Relaxed structures from a DFT study of these cases:
- Ag in place of one Ru atom 1.3 Å below the Al-terminated RuAl(100) surface
- Ag in place of one Ru atom 4.3 Å below the Al-terminated RuAl(100) surface

They can include metastable forms, forms that only their symmetry keeps from distorting, and reference structures, such as a clean host or a free molecule. Many lattices were held, and may come from another functional. Learned potentials proposed many of the starting structures, and made any amorphous part.

A slab (1 Ag, 40 Al and 31 Ru atoms), relaxed in rev-vdW-DF2 with the first 24 atoms held:
72
Lattice="8.4615 0 0 0 8.4615 0 0 0 25.5" pbc="T T F"
Al 0 0 5.5
Al 4.231 0 5.5
Al 2.115 2.115 5.5
Al 6.346 2.115 5.5
Al 0 4.231 5.5
Al 4.231 4.231 5.5
Al 2.115 6.346 5.5
Al 6.346 6.346 5.5
Ru 2.115 0 6.996
Ru 6.346 0 6.996
Ru 0 2.115 6.996
Ru 4.231 2.115 6.996
Ru 2.115 4.231 6.996
Ru 6.346 4.231 6.996
Ru 0 6.346 6.996
Ru 4.231 6.346 6.996
Al 0 0 8.492
Al 4.231 0 8.492
Al 2.115 2.115 8.492
Al 6.346 2.115 8.492
Al 0 4.231 8.492
Al 4.231 4.231 8.492
Al 2.115 6.346 8.492
Al 6.346 6.346 8.492
Ru 2.116 0 9.983
Ru 6.347 0 9.985
Ru 0 2.116 9.986
Ru 4.232 2.116 9.986
Ru 2.116 4.23 9.985
Ru 6.347 4.231 9.983
Ru 0 6.346 9.986
Ru 4.232 6.345 9.986
Al 0.01 0 11.47
Al 4.223 0 11.47
Al 2.116 2.106 11.47
Al 6.347 2.128 11.476
Al 4.244 4.23 11.476
Al 8.449 4.231 11.476
Al 6.347 6.333 11.476
Al 2.116 6.355 11.47
Ru 6.347 0 12.929
Ru 2.116 4.23 12.929
Ru 2.117 -0.001 13.001
Ru 0.004 2.112 12.985
Ru 4.229 2.112 12.986
Ru 6.347 4.23 12.992
Ru 0.004 6.349 12.986
Ru 4.229 6.348 12.986
Al 4.314 -0.001 14.395
Al 8.38 -0.001 14.394
Al 6.347 2.108 14.442
Al 2.116 2.198 14.395
Al 0.008 4.23 14.442
Al 4.224 4.23 14.442
Al 2.116 6.263 14.395
Al 6.347 6.353 14.442
Ag 2.116 -0.001 15.96
Ru 6.348 0 15.997
Ru 2.117 4.23 15.997
Ru 6.347 4.231 16.021
Ru 0.052 2.064 16.082
Ru 4.181 2.064 16.082
Ru 0.052 6.397 16.082
Ru 4.181 6.397 16.082
Al 6.347 2.118 17.263
Al 4.234 4.23 17.263
Al 8.46 4.231 17.263
Al 6.347 6.343 17.264
Al 4.345 0 17.396
Al 8.351 -0.001 17.396
Al 2.116 2.227 17.396
Al 2.116 6.233 17.396

A slab (1 Ag, 40 Al and 31 Ru atoms), relaxed in rev-vdW-DF2 with the first 24 atoms held:
72
Lattice="8.4615 0 0 0 8.4615 0 0 0 25.5" pbc="T T F"
Al 0 0 5.5
Al 4.231 0 5.5
Al 2.115 2.115 5.5
Al 6.346 2.115 5.5
Al 0 4.231 5.5
Al 4.231 4.231 5.5
Al 2.115 6.346 5.5
Al 6.346 6.346 5.5
Ru 2.115 0 6.996
Ru 6.346 0 6.996
Ru 0 2.115 6.996
Ru 4.231 2.115 6.996
Ru 2.115 4.231 6.996
Ru 6.346 4.231 6.996
Ru 0 6.346 6.996
Ru 4.231 6.346 6.996
Al 0 0 8.492
Al 4.231 0 8.492
Al 2.115 2.115 8.492
Al 6.346 2.115 8.492
Al 0 4.231 8.492
Al 4.231 4.231 8.492
Al 2.115 6.346 8.492
Al 6.346 6.346 8.492
Ru 2.118 0.003 9.992
Ru 6.344 0.003 9.992
Ru 0 2.115 9.96
Ru 4.231 2.115 9.992
Ru 2.118 4.228 9.992
Ru 6.344 4.228 9.992
Ru 0 6.346 10.031
Ru 4.231 6.346 9.96
Al 0 0.082 11.435
Al 0 4.149 11.435
Al 2.197 6.346 11.435
Al 6.265 6.346 11.435
Al 4.231 0.006 11.498
Al 2.122 2.115 11.498
Al 6.34 2.115 11.498
Al 4.231 4.224 11.498
Ru 0 2.115 12.987
Ru 4.231 2.116 12.996
Ru 2.088 4.259 12.994
Ru 6.374 4.259 12.995
Ag 0 6.346 12.987
Ru 4.231 6.346 12.987
Ru 2.088 8.434 12.995
Ru 6.374 8.434 12.994
Al 4.231 0.003 14.474
Al 0 0.094 14.527
Al 2.119 2.115 14.474
Al 6.343 2.116 14.474
Al 0 4.137 14.527
Al 4.231 4.228 14.474
Al 2.209 6.346 14.527
Al 6.253 6.346 14.527
Ru 0 6.346 15.948
Ru 4.231 2.115 16.046
Ru 0.001 2.116 16.091
Ru 2.113 4.233 16.054
Ru 6.349 4.234 16.055
Ru 4.231 6.346 16.091
Ru 2.113 8.459 16.055
Ru 6.349 8.459 16.054
Al 4.231 0.007 17.312
Al 2.123 2.116 17.311
Al 6.34 2.116 17.311
Al 4.231 4.224 17.312
Al 0.001 4.26 17.307
Al 2.087 6.346 17.307
Al 6.375 6.346 17.307
Al 0 8.433 17.307
